Relaxed structures: C2/c Pd5B2(100) on F-43m AlSb(110)

4 cells of Pd5B2(100) on 4 of AlSb(110), with [011] along [1-1-2]; the film is strained by +4.0% and −4.9% in the plane and +1.4% along its normal. The learned potential PET-MAD placed the film on the substrate, for up to three pairs of terminations. DFT then relaxed up to 6 Å on each side of the interface, with the rest of the substrate held and the rest of the film rigid, and the same atoms of each slab alone.

The interface (44 Al, 32 B, 80 Pd and 44 Sb atoms), relaxed in r2SCAN+rVV10:
200
Lattice="4.3594 6.1652 0 -13.0783 6.1652 0 0 0 48" pbc="T T F"
Sb -2.184 1.735 6.673
Sb -10.903 7.9 6.673
Sb -6.543 7.9 6.673
Sb -2.184 7.9 6.673
Al -0.007 0.486 7.483
Al -8.726 6.652 7.483
Al -4.366 6.652 7.483
Al -0.007 6.652 7.483
Al -2.177 3.056 9.001
Al -10.896 9.221 9.001
Al -6.537 9.221 9.001
Al -2.177 9.221 9.001
Sb -8.717 4.606 9.14
Sb -4.357 4.606 9.14
Sb 0.002 4.606 9.14
Sb -8.717 10.772 9.14
Al -0.001 0.02 11.299
Sb -2.178 1.571 11.254
Al -8.72 6.186 11.299
Al -4.36 6.186 11.299
Al -0.001 6.186 11.299
Sb -10.897 7.736 11.254
Sb -6.538 7.736 11.254
Sb -2.178 7.736 11.254
Al -6.539 3.083 13.456
Al -2.18 3.083 13.456
Al 2.18 3.083 13.456
Sb -8.719 4.624 13.456
Sb -4.359 4.624 13.456
Sb 0 4.624 13.456
Al -6.539 9.248 13.456
Sb -8.719 10.789 13.456
Al 0 0 15.636
Sb -2.18 1.541 15.636
Al -8.719 6.165 15.636
Al -4.359 6.165 15.636
Al 0 6.165 15.636
Sb -10.899 7.706 15.636
Sb -6.539 7.707 15.636
Sb -2.18 7.707 15.636
Al -6.539 3.083 17.816
Al -2.18 3.083 17.816
Al 2.18 3.083 17.816
Sb -8.719 4.624 17.816
Sb -4.359 4.624 17.816
Sb 0 4.624 17.816
Al -6.539 9.248 17.816
Sb -8.719 10.789 17.816
Al 0 0 19.995
Sb -2.18 1.541 19.995
Al -8.719 6.165 19.995
Al -4.359 6.165 19.995
Al 0 6.165 19.995
Sb -10.899 7.706 19.995
Sb -6.539 7.707 19.995
Sb -2.18 7.707 19.995
Al -6.539 3.083 22.175
Al -2.18 3.083 22.175
Al 2.18 3.083 22.175
Sb -8.719 4.624 22.175
Sb -4.359 4.624 22.175
Sb 0 4.624 22.175
Al -6.539 9.248 22.175
Sb -8.719 10.789 22.175
Sb -2.203 7.671 24.224
Al 0.015 0.032 24.328
Al -0.007 6.137 24.346
Al -4.383 6.165 24.325
Sb -10.845 7.684 24.321
Sb -6.54 7.722 24.349
Sb -2.192 1.502 24.424
Al -8.693 6.128 24.434
Al -6.67 3.183 26.272
Sb -4.34 4.41 26.328
Sb -0.066 4.366 26.343
Al -10.802 9.283 26.446
Al -6.41 9.407 26.415
Sb -8.641 10.877 26.589
Al -2.237 2.81 26.81
Sb -8.692 4.839 26.837
Sb -2.363 6.987 27.621
Sb 1.538 6.444 28.481
Sb -6.13 7.78 28.515
Sb -10.433 7.703 28.607
Al -12.956 6.111 28.936
Al -0.899 4.643 28.95
Al -4.075 4.769 28.983
Al -2.234 9.264 29.133
Pd -2.547 2.778 29.401
Pd -9.168 5.522 29.533
Pd 2.728 4.125 29.585
Pd -7.357 10.128 29.565
Pd 0.272 2.417 29.694
Pd -6.357 5.527 29.823
Pd -0.752 7.106 29.785
Pd -3.848 7.241 29.755
Pd 2.969 6.614 30.945
Pd -9.034 8.187 30.883
Pd -4.977 3.436 31.034
Pd 0.458 4.895 31.035
Pd -2.491 5.112 31.001
Pd -11.517 6.441 30.965
B -5.769 10.29 31.031
B -8.863 11.007 31.032
B -1.214 3.413 31.134
Pd -6.142 8.108 31.118
Pd -3.641 9.746 31.091
B -11.187 8.616 31.242
B -4.652 5.542 31.343
B -7.794 6.565 31.262
B 0.851 6.993 31.348
B -2.335 8.083 31.307
Pd -2.662 2.466 32.35
Pd 2.803 4 32.395
Pd -9.247 5.587 32.391
Pd -7.437 10.272 32.391
Pd 0.173 2.504 32.462
Pd -3.775 7.097 32.504
Pd -0.886 7.177 32.513
Pd -6.364 5.663 32.559
Pd 1.392 6.087 33.438
Pd -10.63 7.669 33.435
Pd -4.08 4.529 33.453
Pd -1.201 4.612 33.475
Pd 4.256 6.159 33.457
Pd -7.779 7.749 33.458
Pd -5.181 9.201 33.475
Pd -2.315 9.263 33.486
B 0.72 1.581 34.662
B -2.649 3.64 34.702
B -5.816 4.661 34.704
B 2.815 5.193 34.703
B -0.362 6.205 34.659
B -9.209 6.712 34.656
B -3.763 8.243 34.689
B -6.915 9.297 34.687
Pd -1.39 2.031 34.929
Pd -4.289 2.101 34.937
Pd 1.155 3.65 34.911
Pd -10.839 5.191 34.901
Pd -9.017 9.754 34.939
Pd -7.933 5.134 34.967
Pd -5.387 6.721 34.969
Pd -2.463 6.66 34.966
Pd -0.055 0.027 36.181
Pd -6.594 3.109 36.181
Pd -4.043 4.555 36.152
Pd -1.145 4.651 36.181
Pd 1.406 6.097 36.152
Pd -10.582 7.638 36.152
Pd -7.684 7.733 36.181
Pd -5.133 9.179 36.152
Pd 0.212 2.456 37.474
Pd -2.709 2.566 37.452
Pd 2.741 4.107 37.452
Pd -6.327 5.539 37.474
Pd -9.248 5.648 37.452
Pd -0.877 7.08 37.474
Pd -3.799 7.19 37.452
Pd -7.417 10.162 37.474
B -1.44 0.935 37.573
B -4.82 2.996 37.57
B -7.979 4.017 37.573
B 0.629 4.537 37.57
B -2.53 5.558 37.573
B -11.36 6.078 37.57
B -5.91 7.62 37.57
B -9.069 8.641 37.573
Pd -3.973 4.651 38.843
Pd 1.476 6.192 38.843
Pd -10.512 7.733 38.843
Pd -5.063 9.274 38.843
Pd -1.058 4.589 38.857
Pd -7.597 7.671 38.857
Pd -2.148 9.213 38.857
Pd -8.687 12.295 38.857
Pd -1.297 2.054 40.05
Pd -7.836 5.137 40.05
Pd -2.387 6.678 40.05
Pd -8.926 9.761 40.05
Pd -4.19 2.17 40.064
Pd 1.26 3.712 40.064
Pd -10.729 5.253 40.064
Pd -5.28 6.794 40.064
B -0.611 3.868 40.87
B -3.907 5.502 40.851
B -7.15 6.95 40.87
B 1.542 7.043 40.851
B -1.701 8.491 40.87
B -10.446 8.584 40.851
B -4.997 10.126 40.851
B -8.24 11.574 40.87
Pd -5.578 4.314 41.316
Pd -0.128 5.855 41.316
Pd -12.117 7.396 41.316
Pd -6.668 8.937 41.316
Pd -2.604 4.05 41.388
Pd 2.845 5.592 41.388
Pd -9.144 7.133 41.388
Pd -3.694 8.674 41.388

The strained slab of C2/c Pd5B2(100) alone (32 B and 80 Pd atoms), relaxed in r2SCAN+rVV10:
112
Lattice="4.3594 6.1652 0 -13.0783 6.1652 0 0 0 25.6" pbc="T T F"
Pd -2.82 2.426 7.018
Pd 0.111 2.527 6.998
Pd 2.629 3.967 7.018
Pd -9.359 5.509 7.018
Pd -6.427 5.609 6.997
Pd -3.91 7.051 7.018
Pd -0.978 7.151 6.998
Pd -7.518 10.233 6.998
Pd -5.074 3.49 8.231
Pd -2.495 5.02 8.196
Pd 0.375 5.031 8.231
Pd -11.613 6.573 8.231
Pd 2.955 6.561 8.196
Pd -9.034 8.102 8.196
Pd -6.164 8.114 8.231
Pd -3.585 9.644 8.196
B -1.293 3.338 8.279
B -4.665 5.555 8.303
B -7.832 6.42 8.279
B 0.784 7.096 8.303
B -2.383 7.963 8.28
B -11.204 8.637 8.303
B -5.755 10.178 8.303
B -8.922 11.045 8.28
Pd -2.642 2.435 9.694
Pd 0.206 2.616 9.675
Pd 2.808 3.976 9.694
Pd -9.181 5.517 9.694
Pd -6.333 5.698 9.675
Pd -3.731 7.059 9.694
Pd -0.883 7.239 9.676
Pd -7.423 10.322 9.675
Pd -4.09 4.529 10.629
Pd 1.359 6.07 10.629
Pd -10.629 7.611 10.629
Pd -5.18 9.152 10.629
Pd -1.219 4.669 10.662
Pd 4.23 6.21 10.662
Pd -7.759 7.751 10.662
Pd -2.309 9.293 10.662
B -2.654 3.623 11.838
B 2.796 5.165 11.839
B -9.193 6.706 11.839
B -3.744 8.247 11.839
B 0.738 1.583 11.864
B -5.801 4.665 11.864
B -0.352 6.207 11.864
B -6.891 9.289 11.864
Pd -4.268 2.093 12.134
Pd 1.182 3.634 12.134
Pd -10.807 5.176 12.134
Pd -5.358 6.717 12.134
Pd -1.348 2.063 12.168
Pd -7.887 5.146 12.168
Pd -2.438 6.687 12.168
Pd -8.977 9.77 12.168
Pd -3.998 4.562 13.341
Pd 1.451 6.103 13.341
Pd -10.538 7.645 13.341
Pd -5.088 9.186 13.341
Pd -0.01 0.033 13.37
Pd -6.549 3.116 13.37
Pd -1.1 4.657 13.37
Pd -7.639 7.74 13.37
Pd -2.664 2.572 14.642
Pd 2.785 4.114 14.642
Pd -9.203 5.655 14.642
Pd -3.754 7.196 14.642
Pd 0.257 2.463 14.664
Pd -6.282 5.545 14.664
Pd -0.833 7.087 14.664
Pd -7.372 10.169 14.664
B -1.395 0.941 14.763
B -4.776 3.002 14.76
B -7.934 4.024 14.763
B 0.674 4.544 14.76
B -2.485 5.565 14.763
B -11.315 6.085 14.76
B -5.865 7.626 14.76
B -9.024 8.648 14.763
Pd -6.462 3.054 16.047
Pd -1.013 4.595 16.047
Pd -3.928 4.657 16.032
Pd -13.002 6.137 16.047
Pd 1.521 6.199 16.032
Pd -10.468 7.74 16.032
Pd -7.552 7.678 16.047
Pd -5.018 9.281 16.032
Pd -1.252 2.061 17.239
Pd -7.792 5.143 17.239
Pd -2.342 6.684 17.239
Pd -8.881 9.767 17.239
Pd -4.145 2.177 17.254
Pd 1.304 3.718 17.254
Pd -10.684 5.26 17.254
Pd -5.235 6.801 17.254
B -3.862 5.508 18.041
B 1.587 7.05 18.041
B -10.402 8.591 18.041
B -4.952 10.132 18.041
B -0.566 3.874 18.06
B -7.106 6.957 18.06
B -1.656 8.498 18.06
B -8.195 11.581 18.06
Pd -5.533 4.32 18.506
Pd -0.084 5.861 18.506
Pd -12.072 7.403 18.506
Pd -6.623 8.944 18.506
Pd -2.56 4.057 18.578
Pd 2.89 5.598 18.578
Pd -9.099 7.14 18.578
Pd -3.649 8.681 18.578

The interface (44 Al, 32 B, 80 Pd and 44 Sb atoms), relaxed in r2SCAN+rVV10:
200
Lattice="4.3594 6.1652 0 -13.0783 6.1652 0 0 0 50.4" pbc="T T F"
Sb -2.184 1.735 7.559
Sb -10.903 7.9 7.559
Sb -6.543 7.9 7.559
Sb -2.184 7.9 7.559
Al -0.007 0.486 8.369
Al -8.726 6.652 8.369
Al -4.366 6.652 8.369
Al -0.007 6.652 8.369
Al -2.177 3.056 9.886
Al -10.896 9.221 9.886
Al -6.537 9.221 9.886
Al -2.177 9.221 9.886
Sb -8.717 4.606 10.025
Sb -4.357 4.606 10.025
Sb 0.002 4.606 10.025
Sb -8.717 10.772 10.025
Sb -2.178 1.571 12.139
Sb -10.897 7.736 12.139
Sb -6.538 7.736 12.139
Sb -2.178 7.736 12.139
Al -0.001 0.02 12.184
Al -8.72 6.186 12.184
Al -4.36 6.186 12.184
Al -0.001 6.186 12.184
Al -6.539 3.083 14.341
Al -2.18 3.083 14.341
Al 2.18 3.083 14.341
Sb -8.719 4.624 14.341
Sb -4.359 4.624 14.341
Sb 0 4.624 14.341
Al -6.539 9.248 14.341
Sb -8.719 10.789 14.341
Al 0 0 16.521
Sb -2.18 1.541 16.521
Al -8.719 6.165 16.521
Al -4.359 6.165 16.521
Al 0 6.165 16.521
Sb -10.899 7.706 16.521
Sb -6.539 7.707 16.521
Sb -2.18 7.707 16.521
Al -6.539 3.083 18.701
Al -2.18 3.083 18.701
Al 2.18 3.083 18.701
Sb -8.719 4.624 18.701
Sb -4.359 4.624 18.701
Sb 0 4.624 18.701
Al -6.539 9.248 18.701
Sb -8.719 10.789 18.701
Al 0 0 20.881
Sb -2.18 1.541 20.881
Al -8.719 6.165 20.881
Al -4.359 6.165 20.881
Al 0 6.165 20.881
Sb -10.899 7.706 20.881
Sb -6.539 7.707 20.881
Sb -2.18 7.707 20.881
Al -6.539 3.083 23.06
Al -2.18 3.083 23.06
Al 2.18 3.083 23.06
Sb -8.719 4.624 23.06
Sb -4.359 4.624 23.06
Sb 0 4.624 23.06
Al -6.539 9.248 23.06
Sb -8.719 10.789 23.06
Sb -6.579 7.564 25.077
Al 0.014 0.042 25.233
Sb -2.203 7.632 25.173
Sb -2.146 1.603 25.285
Al -8.778 6.068 25.325
Al -4.385 6.099 25.255
Al 0.037 6.183 25.288
Sb -10.89 7.714 25.253
Al -6.617 9.075 27.197
Al 2.119 3.245 27.307
Al -2.276 9.146 27.325
Al -2.082 3.298 27.37
Sb -4.465 4.532 27.427
Sb -8.674 10.748 27.364
Sb -8.845 4.469 27.526
Sb 0.056 4.911 27.672
Sb -6.924 7.071 28.943
Sb -2.596 7.418 29.401
Sb -2.143 2.124 29.806
Sb -10.828 8.364 29.777
Al -4.662 5.544 29.953
Al -8.21 10.528 30.018
Al -0.115 6.686 30.141
Al -8.883 5.264 30.216
Pd -4.597 3.098 30.937
Pd 0.964 4.574 30.868
Pd -2.179 4.722 30.904
Pd -8.417 8.029 30.855
Pd -3.107 9.373 31.045
Pd -11.096 6.121 31.063
Pd 3.453 6.236 31.056
Pd -5.518 7.783 31.053
Pd -0.758 2.678 32.179
B -0.569 5.434 32.21
Pd -7.289 5.75 32.222
B -6.001 4.069 32.333
B 2.576 4.671 32.333
B -2.904 3.166 32.369
Pd -4.381 5.574 32.447
Pd -1.804 7.178 32.352
Pd 1.062 7.154 32.36
Pd -10.904 8.723 32.428
B -7.057 8.686 32.404
Pd -5.425 10.211 32.399
B 0.466 1.053 32.531
B -3.886 7.683 32.523
Pd -8.394 10.336 32.465
B -9.373 6.075 32.626
Pd -4.623 3.148 33.719
Pd -2.012 4.615 33.716
Pd 0.831 4.745 33.666
Pd -8.574 7.719 33.699
Pd -5.676 7.809 33.749
Pd 3.345 6.175 33.765
Pd -11.173 6.262 33.768
Pd -3.098 9.266 33.757
Pd 0.552 2.172 34.827
Pd -5.958 5.223 34.918
Pd -8.855 5.271 34.939
Pd -0.508 6.744 34.939
Pd -3.388 6.786 34.938
Pd -2.336 2.189 34.967
Pd -7.048 9.832 34.954
Pd -9.98 9.878 34.983
B -3.861 4.747 35.225
B 1.582 6.302 35.235
B -0.716 3.704 35.279
B -7.24 6.792 35.267
B -10.432 7.847 35.26
B -1.786 8.329 35.258
B -4.949 9.392 35.261
B -8.351 11.379 35.288
Pd -4.739 3.211 36.435
Pd 0.711 4.753 36.435
Pd -11.278 6.294 36.435
Pd -5.828 7.835 36.435
Pd -2.143 4.631 36.454
Pd 3.306 6.172 36.454
Pd -8.682 7.713 36.454
Pd -3.233 9.255 36.454
Pd -4.4 5.755 37.436
Pd 1.05 7.297 37.436
Pd -10.939 8.838 37.436
Pd -5.49 10.379 37.436
Pd -0.718 2.549 37.454
Pd -7.258 5.632 37.454
Pd -1.808 7.173 37.454
Pd -8.347 10.256 37.454
B -1.605 0.995 38.664
B 0.677 3.548 38.665
B -8.144 4.077 38.664
B -2.694 5.619 38.664
B -5.862 6.631 38.665
B -0.412 8.172 38.665
B -9.234 8.701 38.664
B -6.952 11.255 38.665
Pd -3.158 3.57 38.913
Pd 2.292 5.112 38.913
Pd -9.697 6.653 38.913
Pd -4.247 8.194 38.913
Pd -6.05 3.593 38.962
Pd -0.601 5.134 38.962
Pd -12.589 6.676 38.962
Pd -7.14 8.217 38.962
Pd -4.521 5.747 40.138
Pd 0.928 7.288 40.138
Pd -11.06 8.829 40.138
Pd -5.611 10.37 40.138
Pd -0.876 2.528 40.157
Pd -7.415 5.61 40.157
Pd -1.966 7.152 40.157
Pd -8.505 10.234 40.157
Pd -4.78 3.138 41.519
Pd -2.217 4.686 41.488
Pd 0.669 4.679 41.519
Pd -11.32 6.221 41.519
Pd 3.232 6.227 41.488
Pd -8.756 7.769 41.488
Pd -5.87 7.762 41.519
Pd -3.307 9.31 41.488
B 0.528 1.715 41.607
B -2.642 2.629 41.593
B 2.807 4.171 41.593
B -6.011 4.797 41.607
B -9.181 5.712 41.593
B -0.562 6.338 41.607
B -3.732 7.253 41.593
B -7.101 9.421 41.607
Pd -0.897 2.571 42.833
Pd -7.437 5.653 42.833
Pd -4.499 5.701 42.811
Pd -1.987 7.195 42.833
Pd 0.95 7.242 42.811
Pd -11.039 8.784 42.811
Pd -8.526 10.277 42.833
Pd -5.589 10.325 42.811

The strained slab of C2/c Pd5B2(100) alone (32 B and 80 Pd atoms), relaxed in r2SCAN+rVV10:
112
Lattice="4.3594 6.1652 0 -13.0783 6.1652 0 0 0 25.6" pbc="T T F"
Pd -4.635 3.086 6.918
Pd -2.129 4.582 6.948
Pd 0.815 4.628 6.918
Pd 3.321 6.125 6.948
Pd -11.174 6.169 6.918
Pd -8.668 7.665 6.949
Pd -5.725 7.71 6.918
Pd -3.219 9.206 6.949
B 0.48 0.881 8.139
B -6.06 3.963 8.139
B -0.61 5.503 8.139
B -7.149 8.588 8.138
B -2.891 3.019 8.16
B 2.559 4.562 8.159
B -9.43 6.102 8.16
B -3.981 7.643 8.161
Pd -0.758 2.529 8.263
Pd -7.297 5.611 8.262
Pd -4.418 5.596 8.294
Pd 1.03 7.138 8.294
Pd -1.848 7.151 8.262
Pd -10.958 8.679 8.295
Pd -8.386 10.235 8.262
Pd -5.508 10.22 8.296
Pd -4.653 3.143 9.591
Pd -2.09 4.546 9.609
Pd 0.796 4.685 9.59
Pd 3.36 6.088 9.609
Pd -11.192 6.226 9.591
Pd -8.629 7.629 9.609
Pd -5.743 7.767 9.591
Pd -3.179 9.169 9.609
Pd -2.381 2.091 10.831
Pd 0.516 2.073 10.809
Pd -8.92 5.174 10.831
Pd -6.023 5.155 10.808
Pd -3.471 6.715 10.832
Pd -0.574 6.696 10.808
Pd -10.01 9.798 10.83
Pd -7.113 9.779 10.808
B -0.753 3.66 11.083
B -3.912 4.668 11.063
B 1.537 6.209 11.064
B -7.292 6.743 11.083
B -10.451 7.751 11.064
B -1.842 8.284 11.084
B -5.002 9.292 11.063
B -8.381 11.367 11.083
Pd -4.797 3.127 12.291
Pd -2.201 4.546 12.311
Pd 0.652 4.668 12.291
Pd 3.248 6.087 12.311
Pd -11.336 6.209 12.291
Pd -8.741 7.628 12.311
Pd -5.887 7.751 12.291
Pd -3.291 9.17 12.311
Pd -0.777 2.465 13.31
Pd -7.316 5.547 13.31
Pd -4.458 5.671 13.292
Pd -1.867 7.088 13.31
Pd 0.991 7.212 13.292
Pd -10.997 8.753 13.292
Pd -8.406 10.171 13.31
Pd -5.548 10.294 13.292
B -1.663 0.91 14.521
B 0.619 3.463 14.522
B -8.202 3.992 14.521
B -2.753 5.534 14.521
B -5.92 6.546 14.522
B -0.471 8.087 14.522
B -9.292 8.616 14.521
B -7.01 11.17 14.522
Pd -6.109 3.508 14.818
Pd -3.216 3.486 14.77
Pd -0.659 5.05 14.818
Pd 2.233 5.027 14.77
Pd -12.648 6.591 14.818
Pd -9.755 6.568 14.77
Pd -7.198 8.132 14.818
Pd -4.306 8.11 14.77
Pd -0.934 2.443 16.013
Pd -7.473 5.525 16.013
Pd -4.58 5.662 15.994
Pd -2.024 7.067 16.013
Pd 0.87 7.203 15.994
Pd -11.119 8.745 15.994
Pd -8.563 10.149 16.013
Pd -5.67 10.286 15.994
Pd -2.275 4.601 17.345
Pd 3.174 6.143 17.345
Pd -8.814 7.684 17.345
Pd -3.365 9.225 17.345
B -2.701 2.545 17.45
Pd -4.839 3.053 17.375
B 2.749 4.086 17.45
Pd 0.611 4.595 17.375
B -9.24 5.627 17.45
Pd -11.378 6.136 17.375
B -3.79 7.169 17.45
Pd -5.929 7.677 17.375
B 0.47 1.63 17.463
B -6.069 4.713 17.463
B -0.62 6.254 17.463
B -7.159 9.336 17.463
Pd -0.956 2.486 18.689
Pd -7.495 5.569 18.689
Pd -4.558 5.617 18.667
Pd -2.046 7.11 18.689
Pd 0.891 7.158 18.667
Pd -11.097 8.699 18.667
Pd -8.585 10.193 18.689
Pd -5.648 10.24 18.667

The interface (44 Al, 32 B, 80 Pd and 44 Sb atoms), relaxed in r2SCAN+rVV10:
200
Lattice="4.3594 6.1652 0 -13.0783 6.1652 0 0 0 50.4" pbc="T T F"
Sb -2.184 1.735 7.551
Sb -10.903 7.9 7.551
Sb -6.543 7.9 7.551
Sb -2.184 7.9 7.551
Al -0.007 0.486 8.361
Al -8.726 6.652 8.361
Al -4.366 6.652 8.361
Al -0.007 6.652 8.361
Al -2.177 3.056 9.879
Al -10.896 9.221 9.879
Al -6.537 9.221 9.879
Al -2.177 9.221 9.879
Sb -8.717 4.606 10.018
Sb -4.357 4.606 10.018
Sb 0.002 4.606 10.018
Sb -8.717 10.772 10.018
Sb -2.178 1.571 12.132
Sb -10.897 7.736 12.132
Sb -6.538 7.736 12.132
Sb -2.178 7.736 12.132
Al -0.001 0.02 12.177
Al -8.72 6.186 12.177
Al -4.36 6.186 12.177
Al -0.001 6.186 12.177
Al -6.539 3.083 14.334
Al -2.18 3.083 14.334
Al 2.18 3.083 14.334
Sb -8.719 4.624 14.334
Sb -4.359 4.624 14.334
Sb 0 4.624 14.334
Al -6.539 9.248 14.334
Sb -8.719 10.789 14.334
Al 0 0 16.514
Sb -2.18 1.541 16.514
Al -8.719 6.165 16.514
Al -4.359 6.165 16.514
Al 0 6.165 16.514
Sb -10.899 7.706 16.514
Sb -6.539 7.707 16.514
Sb -2.18 7.707 16.514
Al -6.539 3.083 18.694
Al -2.18 3.083 18.694
Al 2.18 3.083 18.694
Sb -8.719 4.624 18.694
Sb -4.359 4.624 18.694
Sb 0 4.624 18.694
Al -6.539 9.248 18.694
Sb -8.719 10.789 18.694
Al 0 0 20.873
Sb -2.18 1.541 20.873
Al -8.719 6.165 20.873
Al -4.359 6.165 20.873
Al 0 6.165 20.873
Sb -10.899 7.706 20.873
Sb -6.539 7.707 20.873
Sb -2.18 7.707 20.873
Al -6.539 3.083 23.053
Al -2.18 3.083 23.053
Al 2.18 3.083 23.053
Sb -8.719 4.624 23.053
Sb -4.359 4.624 23.053
Sb 0 4.624 23.053
Al -6.539 9.248 23.053
Sb -8.719 10.789 23.053
Al -4.312 6.26 25.144
Sb -2.178 1.453 25.164
Al -8.706 6.193 25.211
Sb -10.934 7.635 25.157
Sb -2.111 7.745 25.233
Al -0.004 6.1 25.293
Sb -6.514 7.743 25.262
Al -8.73 12.234 25.296
Al -6.457 3.364 27.199
Al -2.151 3.005 27.288
Sb -4.194 4.711 27.274
Al -10.906 9.095 27.349
Al -6.423 9.324 27.427
Sb 0.006 4.507 27.477
Sb -8.673 4.802 27.469
Sb -8.737 10.661 27.499
Sb -2.36 1.135 29.205
Al -3.876 6.267 29.371
Sb -11.151 7.38 29.451
Sb -2.26 8.383 29.583
Sb -6.563 7.889 29.779
Al -8.7 6.094 29.936
Al 3.434 5.085 30.018
Al -0.029 5.199 30.095
Pd -0.396 1.368 30.997
Pd 0.032 7.533 30.978
Pd 1.645 3.372 31.085
Pd -6.162 10.773 31.104
Pd -8.663 9.188 31.171
Pd -7.546 4.188 31.301
Pd -2.239 5.933 31.254
Pd -5.13 6.088 31.387
B -0.321 3.487 31.735
Pd -2.333 3.162 31.804
B -3.757 4.61 31.813
B -7.13 6.205 31.838
B 1.976 7.104 31.785
B -10.307 7.928 31.829
B -1.798 8.069 31.905
B -4.926 9.399 31.941
B -8.128 11.113 31.892
Pd 3.031 5.367 32.566
Pd -8.947 6.622 32.635
Pd -6.474 8.171 32.62
Pd 0.254 5.199 32.689
Pd -5.189 3.516 32.78
Pd -11.679 6.637 32.832
Pd -3.62 8.078 32.839
Pd -0.223 2.596 33.718
Pd -3.677 5.524 33.805
Pd -6.712 5.552 33.816
Pd -1.257 7.162 33.802
Pd 1.626 7.405 33.809
Pd -10.346 8.863 33.755
Pd -7.859 10.253 33.808
Pd -4.99 10.303 33.836
B 0.229 6.252 35.018
B -11.792 7.832 34.965
B -5.202 4.715 35.081
B -8.399 5.701 35.144
B -2.964 7.237 35.087
B -6.361 9.273 35.098
B -1.839 2.664 35.189
Pd 1.485 4.648 35.236
Pd -1.409 4.704 35.225
Pd 3.995 6.28 35.191
Pd -5.104 7.646 35.196
Pd -8 7.775 35.185
Pd -2.541 9.297 35.238
B -9.491 10.385 35.176
Pd -3.964 3.107 35.331
Pd -10.5 6.21 35.297
Pd -0.082 2.517 36.488
Pd -6.621 5.6 36.488
Pd -3.723 5.695 36.517
Pd -1.172 7.141 36.488
Pd 1.726 7.236 36.517
Pd -10.262 8.778 36.517
Pd -7.711 10.224 36.488
Pd -4.813 10.319 36.517
Pd -5.317 3.584 37.741
Pd 0.132 5.125 37.741
Pd -11.857 6.666 37.741
Pd -6.407 8.208 37.741
Pd -2.396 3.519 37.774
Pd 3.054 5.06 37.774
Pd -8.935 6.601 37.774
Pd -3.485 8.143 37.774
B -0.874 0.964 37.996
B -4.033 1.973 37.958
B 1.417 3.515 37.958
B -7.413 4.046 37.996
B -10.572 5.056 37.958
B -1.964 5.588 37.996
B -5.122 6.597 37.958
B -8.503 8.67 37.996
Pd 0.001 2.513 39.202
Pd -6.538 5.595 39.202
Pd -3.679 5.749 39.231
Pd -1.089 7.137 39.202
Pd 1.77 7.29 39.231
Pd -10.218 8.831 39.231
Pd -7.628 10.219 39.202
Pd -4.769 10.373 39.231
Pd -4.015 3.229 40.194
Pd -1.421 4.574 40.2
Pd 1.434 4.77 40.194
Pd 4.028 6.116 40.2
Pd -10.554 6.311 40.194
Pd -7.96 7.657 40.2
Pd -5.105 7.853 40.194
Pd -2.511 9.198 40.2
B 0.096 3.884 41.597
B -3.081 4.712 41.571
B 2.368 6.254 41.571
B -6.443 6.966 41.597
B -9.62 7.795 41.571
B -0.994 8.508 41.597
B -4.171 9.336 41.571
B -7.533 11.59 41.597
Pd -1.593 2.144 41.655
Pd 1.272 2.189 41.694
Pd -8.132 5.227 41.655
Pd -5.268 5.271 41.694
Pd -2.683 6.768 41.655
Pd 0.182 6.812 41.694
Pd -9.222 9.851 41.655
Pd -6.357 9.895 41.694
Pd -3.833 3.239 42.876
Pd -1.307 4.656 42.883
Pd 1.616 4.78 42.876
Pd 4.142 6.198 42.883
Pd -10.372 6.321 42.876
Pd -7.846 7.739 42.883
Pd -4.923 7.862 42.876
Pd -2.397 9.28 42.883
